Relaxed surfaces of HfCd3Na2O6 (Fddd)

Miller indices refer to the conventional cell with roughly a = 6.5 Å, b = 9.3 Å, c = 19.8 Å. A slab's termination, or an adsorbate's site, needn't be the most stable one. Unless it was free, the lattice is the bulk crystal's, which may come from another functional.

A (010) slab (18 Cd, 6 Hf, 12 Na and 36 O atoms), relaxed in r2SCAN:
72
Lattice="6.5799 0 0 -3.2899 9.9526 0 0 0 26.9406" pbc="T T F"
O 3.993 1.105 7.607
O 0.942 3.872 7.607
Na -0.831 5.767 7.562
Na 2.476 9.161 7.562
O 1.066 0.94 7.673
O 3.869 4.037 7.673
Cd 2.393 5.876 7.657
O 0.822 7.464 7.666
Cd -0.748 9.053 7.657
Cd -0.822 2.488 7.777
Hf 2.467 2.488 7.911
O -2.467 7.464 7.918
O 2.467 2.488 9.873
Na 4.131 0.706 10.009
Cd 0.794 0.79 9.993
Cd 4.141 4.186 9.993
Na 0.804 4.271 10.009
O -0.959 5.964 10.039
O 2.61 5.957 9.974
Hf -2.467 7.464 9.974
Cd 0.822 7.464 9.97
O -0.965 8.972 9.974
O 2.604 8.965 10.039
O -0.822 2.488 10.177
O -2.467 7.464 12.136
O 0.692 1.004 12.269
O 4.251 0.993 12.34
Hf -0.822 2.488 12.315
O 0.684 3.983 12.34
O 4.243 3.972 12.269
Na 2.465 5.73 12.31
Cd -0.82 5.833 12.314
Cd 2.465 9.096 12.314
Na -0.82 9.199 12.31
Cd 2.467 2.488 12.383
O 0.822 7.464 12.528
O -0.822 2.488 14.413
Na 0.82 0.754 14.631
Cd 4.115 0.857 14.627
Cd 0.82 4.119 14.627
Na 4.115 4.222 14.631
O -0.684 5.969 14.601
Cd -2.467 7.464 14.558
Hf 0.822 7.464 14.626
O 2.329 8.96 14.601
O 2.337 5.981 14.672
O -0.692 8.948 14.672
O 2.467 2.488 14.805
O 0.822 7.464 16.764
O 3.976 0.987 16.902
O 0.959 3.989 16.902
Na -0.804 5.682 16.931
Cd 2.439 5.766 16.947
Cd -0.794 9.163 16.947
Na 2.449 9.247 16.931
O 0.965 0.981 16.967
Cd -0.822 2.488 16.97
Hf 2.467 2.488 16.966
O 3.97 3.995 16.967
O -2.467 7.464 17.067
O 2.467 2.488 19.023
Hf -2.467 7.464 19.03
Cd 0.822 7.464 19.163
Cd 0.748 0.9 19.283
O -0.822 2.488 19.274
Cd 4.187 4.076 19.283
O 2.711 5.916 19.268
O -0.942 6.081 19.334
O 2.587 8.848 19.334
O -1.066 9.013 19.268
Na 4.104 0.791 19.379
Na 0.831 4.185 19.379

A (103) slab (30 Cd, 10 Hf, 20 Na and 60 O atoms), relaxed in r2SCAN:
120
Lattice="9.2376 0 0 0 14.0167 0 0 0 24.768" pbc="T T F"
O 7.96 2.288 7.587
Na 1.14 2.395 7.584
Na 3.465 4.679 7.598
O 8.284 6.976 7.613
O 5.896 9.296 7.587
Na 3.479 9.403 7.584
Na 1.154 11.687 7.598
O 5.572 13.984 7.613
O 1.45 0.053 7.681
Cd 8.025 0.084 7.716
O 3.601 2.091 7.705
Cd 5.792 2.321 7.678
Cd 8.099 4.633 7.715
O 3.169 7.061 7.681
Cd 5.831 7.092 7.716
O 1.018 9.099 7.705
Cd 8.064 9.33 7.678
Cd 5.758 11.642 7.715
O 1.082 4.919 7.755
O 3.537 11.928 7.755
Hf 3.467 0.017 7.917
O 5.842 4.816 7.908
Hf 1.152 7.025 7.917
O 8.015 11.825 7.908
O 3.478 0.015 9.906
O 1.14 7.023 9.906
Cd 1.122 0.05 10.006
Na 8.078 2.326 10.004
Cd 3.466 2.455 10.041
Cd 1.138 4.662 10.033
Hf 5.79 4.73 10.039
O 3.661 4.757 10.016
Cd 3.496 7.059 10.006
Na 5.779 9.335 10.004
Cd 1.153 9.463 10.041
Cd 3.481 11.671 10.033
Hf 8.066 11.739 10.039
O 0.957 11.765 10.016
Na 5.803 0.109 10.135
O 5.734 2.616 10.078
O 7.891 4.725 10.053
O 5.755 6.853 10.054
Na 8.053 7.118 10.135
O 8.123 9.625 10.078
O 5.966 11.733 10.053
O 8.101 13.861 10.054
O 1.202 2.372 10.257
O 3.416 9.381 10.257
O 5.8 4.719 12.165
O 8.056 11.728 12.165
Na 3.463 -0.001 12.346
O 1.134 4.524 12.342
Na 1.156 7.007 12.346
O 3.485 11.533 12.342
Cd 8.085 0.086 12.402
O 1.134 0.284 12.426
Hf 1.168 2.404 12.384
O 3.28 2.404 12.384
Cd 5.752 2.404 12.384
O 8.296 2.404 12.384
Cd 8.085 4.723 12.366
Na 3.463 4.81 12.422
Cd 5.771 7.095 12.402
O 3.485 7.293 12.426
O 1.339 9.413 12.384
Hf 3.451 9.413 12.384
O 5.56 9.413 12.384
Cd 8.104 9.413 12.384
Cd 5.771 11.731 12.366
Na 1.156 11.818 12.422
O 5.8 0.09 12.603
O 8.056 7.098 12.603
O 1.202 2.437 14.511
O 3.416 9.445 14.511
Na 5.803 4.7 14.633
Na 8.053 11.708 14.633
Cd 1.138 0.147 14.735
Hf 5.79 0.079 14.729
O 7.891 0.084 14.715
O 5.734 2.193 14.69
Cd 3.466 2.354 14.727
O 8.101 4.964 14.714
O 5.966 7.092 14.715
Hf 8.066 7.087 14.729
Cd 3.481 7.155 14.735
O 8.123 9.201 14.69
Cd 1.153 9.362 14.727
O 5.755 11.973 14.714
O 3.661 0.052 14.752
Na 8.078 2.483 14.764
Cd 1.122 4.758 14.762
O 0.957 7.06 14.752
Na 5.779 9.491 14.764
Cd 3.496 11.767 14.762
O 3.478 4.794 14.862
O 1.14 11.802 14.862
Hf 3.467 4.792 16.851
O 8.015 7.001 16.86
Hf 1.152 11.8 16.851
O 5.842 14.009 16.86
O 3.537 6.898 17.013
O 1.082 13.906 17.013
Cd 8.099 0.176 17.053
Cd 5.792 2.487 17.09
O 3.601 2.718 17.063
Cd 8.025 4.725 17.052
O 1.45 4.756 17.087
Cd 5.758 7.184 17.053
Cd 8.064 9.496 17.09
O 1.018 9.726 17.063
Cd 5.831 11.733 17.052
O 3.169 11.764 17.087
Na 3.465 0.13 17.17
Na 1.14 2.414 17.184
O 7.96 2.521 17.181
O 5.572 4.841 17.155
Na 1.154 7.138 17.17
Na 3.479 9.422 17.184
O 5.896 9.53 17.181
O 8.284 11.85 17.155

A (001) slab (12 Cd, 4 Hf, 8 Na and 24 O atoms), relaxed in r2SCAN:
48
Lattice="5.6707 0 0 -1.8533 5.3593 0 0 0 33.4019" pbc="T T F"
Na -1.39 4.019 7.525
Cd 2.372 1.34 7.718
O 4.19 0.185 7.767
O 0.554 2.494 7.767
O 1.227 0.063 9.199
Hf -0.463 1.34 9.181
O 3.517 2.616 9.199
Cd 1.445 4.019 9.21
O 4.364 0.099 10.721
O 0.38 2.581 10.721
Cd -1.39 4.019 10.892
Na 2.372 1.34 10.987
Na 1.445 4.019 12.468
Cd -0.463 1.34 12.558
O 3.423 2.771 12.719
O -0.532 5.268 12.719
Cd 2.372 1.34 14.214
O 0.328 2.792 14.209
Hf -1.39 4.019 14.211
O 2.562 5.247 14.209
O 3.377 2.807 15.704
O -0.487 5.232 15.704
Cd 1.445 4.019 15.847
Na -0.463 1.34 15.946
Na 2.372 1.34 17.456
Cd -1.39 4.019 17.555
O 0.542 2.807 17.698
O 2.349 5.232 17.698
Cd -0.463 1.34 19.188
O 3.164 2.792 19.193
Hf 1.445 4.019 19.191
O -0.273 5.247 19.193
O 0.587 2.771 20.683
O 2.304 5.268 20.683
Cd 2.372 1.34 20.844
Na -1.39 4.019 20.934
Na -0.463 1.34 22.415
Cd 1.445 4.019 22.51
O 1.529 0.099 22.681
O 3.215 2.581 22.681
O 4.062 0.063 24.203
Hf 2.372 1.34 24.221
O 0.682 2.616 24.203
Cd -1.39 4.019 24.192
O 1.354 0.185 25.635
O 3.39 2.494 25.635
Cd -0.463 1.34 25.684
Na 1.445 4.019 25.877

A (102) slab (24 Cd, 8 Hf, 16 Na and 48 O atoms), relaxed in r2SCAN:
96
Lattice="9.2376 0 0 4.6188 11.9311 0 0 0 25.9257" pbc="T T F"
Na 10.257 6.402 7.538
O 7.926 6.171 7.566
O 3.672 6.166 7.73
Cd 5.836 6.279 7.666
O 5.515 4.049 8.127
Cd 8.096 4.16 8.15
O 10.653 4.248 8.177
Hf 3.44 4.235 8.428
Na 1.161 1.915 8.608
Cd 5.737 1.912 8.698
O 3.475 2.165 8.721
O 8.048 2.088 8.88
Na 8.072 11.773 8.922
O 10.489 11.633 8.987
Cd 12.688 11.678 9.093
O 5.711 11.519 9.169
O 3.759 9.482 9.402
O 7.861 9.53 9.494
Cd 10.227 9.552 9.49
Na 8.07 7.126 9.736
Cd 3.449 7.281 9.714
Hf 5.83 9.544 9.717
O 5.743 7.427 9.825
O 10.426 7.333 9.99
O 3.459 4.701 10.355
Cd 10.355 4.796 10.409
O 8.111 4.565 10.523
Na 5.805 4.832 10.505
Cd 3.474 2.434 10.996
O 5.971 2.498 10.987
Hf 8.075 2.511 10.98
O 10.199 2.541 10.968
Na 5.776 0.173 11.413
Cd 1.164 0.314 11.441
O 8.134 0.449 11.442
O 3.413 0.271 11.712
O 5.775 9.819 11.685
O 10.38 9.709 11.816
Cd 8.105 9.881 11.828
Na 12.674 9.981 11.833
O 3.283 7.6 12.125
O 8.3 7.614 12.146
Hf 10.421 7.62 12.127
Cd 5.702 7.527 12.169
Na 3.457 5.237 12.644
O 10.374 5.559 12.605
Cd 8.083 5.355 12.691
O 5.792 5.361 12.87
O 8.064 2.941 13.056
Cd 5.774 2.948 13.234
O 3.482 2.743 13.321
Na 10.4 3.065 13.281
O 1.336 0.702 13.8
Hf 3.436 0.683 13.799
O 5.556 0.688 13.78
Cd 8.154 0.775 13.757
Na 5.801 10.253 14.092
Cd 10.37 10.353 14.097
O 8.095 10.524 14.109
O 10.444 8.031 14.214
O 12.7 10.414 14.24
O 5.722 7.853 14.483
Cd 3.454 7.989 14.485
Na 8.08 8.129 14.513
Hf 5.781 5.791 14.946
O 7.885 5.805 14.939
Cd 10.383 5.869 14.93
O 3.657 5.761 14.958
Na 8.051 3.471 15.42
O 5.745 3.737 15.402
Cd 3.502 3.507 15.517
O 10.397 3.601 15.571
O 3.431 0.969 15.936
O 8.114 0.875 16.101
Cd 1.17 1.021 16.212
Na 5.786 1.176 16.19
Hf 12.645 10.689 16.209
Cd 8.248 10.681 16.436
O 10.614 10.704 16.432
O 5.478 10.751 16.524
Cd 5.787 8.555 16.833
O 3.527 8.714 16.757
O 7.986 8.6 16.939
O 5.808 6.214 17.045
Na 10.403 8.46 17.003
O 10.381 6.137 17.205
Cd 8.12 6.39 17.228
Na 3.458 6.388 17.318
Hf 10.417 4.067 17.498
O 3.203 4.054 17.749
Cd 5.76 4.143 17.776
O 8.341 4.253 17.799
O 0.947 2.136 18.196
Cd 8.02 2.023 18.26
Na 3.6 1.9 18.388
O 5.93 2.131 18.36
